Relaxed point defects in CdMg2Be2Te5 (Cc)

Each is one defect in a periodic cell, named by the atoms that it adds and removes. Nearby atoms may have rearranged, and its site needn't be the most stable one. Unless it was free, the lattice is the bulk crystal's, which may come from another functional.

P in place of one Te atom (Be12Cd6Mg12PTe29, charge +1), relaxed in r2SCAN+rVV10:
60
Lattice="8.6317 0 -7.1293 2.2696 11.0877 7.128 2.2696 -11.0877 7.128" pbc="T T T"
Te 6.565 -1.001 -4.392
Te 8.429 2.521 -4.372
Be 8.511 -2.376 -3.728
Be 6.423 1.327 -3.527
Be 9.079 4.605 -3.504
Te 8.642 -2.286 -1.297
Te 8.614 5.029 -1.239
Te 6.297 1.387 -1.06
Te 2.31 1.018 -0.877
Te 4.003 -2.65 -0.805
Mg 6.332 -1.26 -0.257
Be 4.235 2.369 -0.171
Mg 6.297 6.127 -0.163
Mg 8.648 2.51 -0.058
Be 2.107 -1.308 -0.011
Mg 8.461 -4.639 0.125
Te 4.124 -5.134 2.324
Te 4.369 2.221 2.295
Te 6.662 -1.762 2.514
Te 1.947 -1.411 2.467
P 8.093 -3.932 2.584
Te 6.679 5.959 2.578
Te 6.782 -8.551 2.663
Te 8.938 2.638 2.723
Te 10.68 -1.08 2.811
Te 10.573 6.311 2.803
Cd 6.601 -5.806 3.533
Mg 4.178 -2.687 3.536
Mg 2.12 1.134 3.483
Be 10.881 1.285 3.467
Mg 4.364 4.762 3.465
Cd 6.563 8.6 3.53
Mg 1.933 -6.185 3.587
Cd 6.664 1.326 3.632
Be 8.672 4.992 3.603
Be 8.879 -2.373 3.741
Te 10.917 1.357 5.91
Te 8.583 -2.319 6.145
Te 8.53 5.102 6.085
Te 2.396 1.379 6.217
Te 4.544 4.688 6.248
Te 2.352 8.77 6.218
Te 6.25 -6.335 6.319
Te 4.581 -2.695 6.311
Te 2.207 -5.898 6.357
Te 6.347 1.061 6.383
Be 6.508 -1.321 7.03
Mg 8.681 2.505 7.047
Be 6.444 6.063 6.999
Cd 2.322 -8.605 7.053
Be 4.345 -5.029 7.146
Cd 2.284 -1.273 7.141
Mg 10.92 -1.127 7.094
Be 4.395 2.396 7.168
Cd 2.295 6.123 7.155
Te 6.588 -1.281 9.472
Te 4.271 -5.079 9.644
Te 4.263 2.329 9.655
Mg 4.373 -2.45 10.616
Mg 6.689 1.265 10.586

P in place of one Te atom (Be24Cd12Mg24PTe59, charge -1), relaxed in r2SCAN+rVV10:
120
Lattice="-4.5392 0 -14.2559 -10.9013 -11.0877 0.0014 -10.9013 11.0877 0.0014" pbc="T T T"
Cd -15.438 6.166 -14.253
Be -13.356 -5.015 -14.22
Be -24.248 -1.251 -14.214
Be -13.336 2.401 -14.226
Cd -15.509 -8.61 -13.857
Te -11.146 -1.373 -11.911
Te -22.107 2.31 -11.903
Te -11.151 6.064 -11.915
Te -13.526 -5.147 -11.749
Te -13.483 2.306 -11.742
Te -13.496 9.778 -11.733
Te -8.765 -5.085 -11.614
Te -19.655 -1.422 -11.621
Te -8.722 2.291 -11.631
Te -17.442 -4.771 -11.525
Te -15.711 -1.1 -11.454
Te -6.525 -0.965 -11.527
Te -17.48 2.656 -11.524
Te -15.721 6.319 -11.455
P -15.755 -8.453 -11.371
Mg -13.658 -9.696 -10.866
Be -15.568 -6.381 -10.872
Mg -11.15 -6.256 -10.778
Mg -22.065 -2.504 -10.756
Mg -13.4 -2.536 -10.816
Mg -11.096 1.151 -10.774
Be -15.536 1.289 -10.808
Mg -13.396 4.927 -10.81
Be -15.524 8.72 -10.823
Be -17.641 -2.442 -10.673
Cd -8.806 -2.407 -10.708
Cd -19.8 1.237 -10.706
Be -6.533 1.482 -10.743
Cd -8.856 4.939 -10.718
Be -17.653 4.995 -10.668
Te -15.458 -6.071 -8.386
Te -15.458 1.357 -8.353
Te -15.452 8.756 -8.359
Te -17.8 -2.323 -8.183
Te -6.879 1.414 -8.207
Te -17.799 5.082 -8.181
Te -13.082 -9.67 -8.101
Te -13.082 -2.298 -8.064
Te -13.083 5.109 -8.056
Te -10.881 -6.356 -7.977
Te -10.873 1.032 -7.972
Te -10.884 8.429 -7.961
Te -9.129 -2.606 -7.902
Te -20.04 1.082 -7.901
Te -9.139 4.783 -7.904
Mg -17.692 -4.947 -7.257
Mg -6.808 -1.188 -7.262
Be -8.925 2.397 -7.254
Mg -15.442 -8.546 -7.178
Be -8.953 -4.992 -7.248
Be -19.845 -1.3 -7.243
Mg -15.453 -1.156 -7.193
Mg -17.721 2.468 -7.236
Mg -15.456 6.26 -7.187
Be -11.082 -8.688 -7.118
Cd -13.199 -4.962 -7.141
Be -11.067 -1.298 -7.11
Cd -13.165 2.453 -7.13
Be -11.062 6.101 -7.103
Cd -13.172 9.879 -7.132
Te -8.876 -5.057 -4.793
Te -19.765 -1.342 -4.787
Te -8.864 2.332 -4.794
Te -11.22 -8.78 -4.636
Te -11.217 -1.388 -4.622
Te -11.214 6.01 -4.617
Te -17.394 -5.104 -4.497
Te -6.496 -1.406 -4.504
Te -17.412 2.283 -4.485
Te -15.2 -1.035 -4.398
Te -4.287 2.664 -4.379
Te -15.199 6.366 -4.393
Te -13.442 -4.788 -4.333
Te -2.546 -1.072 -4.324
Te -13.455 2.611 -4.325
Be -13.264 -2.406 -3.68
Mg -11.123 1.224 -3.675
Be -13.263 4.999 -3.677
Mg -11.121 8.627 -3.673
Be -13.25 -9.778 -3.643
Mg -11.123 -6.187 -3.646
Mg -8.865 -2.553 -3.622
Cd -17.494 -2.457 -3.553
Mg -19.795 1.158 -3.575
Cd -6.578 1.242 -3.556
Mg -8.864 4.839 -3.628
Cd -17.493 4.937 -3.553
Be -15.379 -6.095 -3.527
Be -4.478 -2.389 -3.533
Be -15.392 1.293 -3.529
Te -13.188 -2.349 -1.229
Te -2.227 1.403 -1.202
Te -13.184 5.057 -1.225
Te -4.623 -2.297 -1.051
Te -15.535 -5.997 -1.05
Te -15.552 1.384 -1.046
Te -10.81 -6.051 -0.91
Te -10.818 1.406 -0.925
Te -10.814 8.813 -0.928
Te -6.863 -6.308 -0.758
Te -8.612 -2.676 -0.831
Te -17.781 -2.595 -0.757
Te -19.597 1.084 -0.792
Te -6.865 1.083 -0.758
Te -8.612 4.73 -0.837
Mg -13.16 -4.864 -0.051
Be -6.68 -1.304 -0.108
Mg -15.443 -1.232 -0.108
Be -17.618 2.387 -0.098
Mg -13.198 2.548 -0.059
Mg -4.516 2.466 -0.113
Be -6.68 6.106 -0.111
Mg -15.444 6.175 -0.105
Cd -10.903 -1.253 0.002
Mg -2.276 -1.101 -0.05
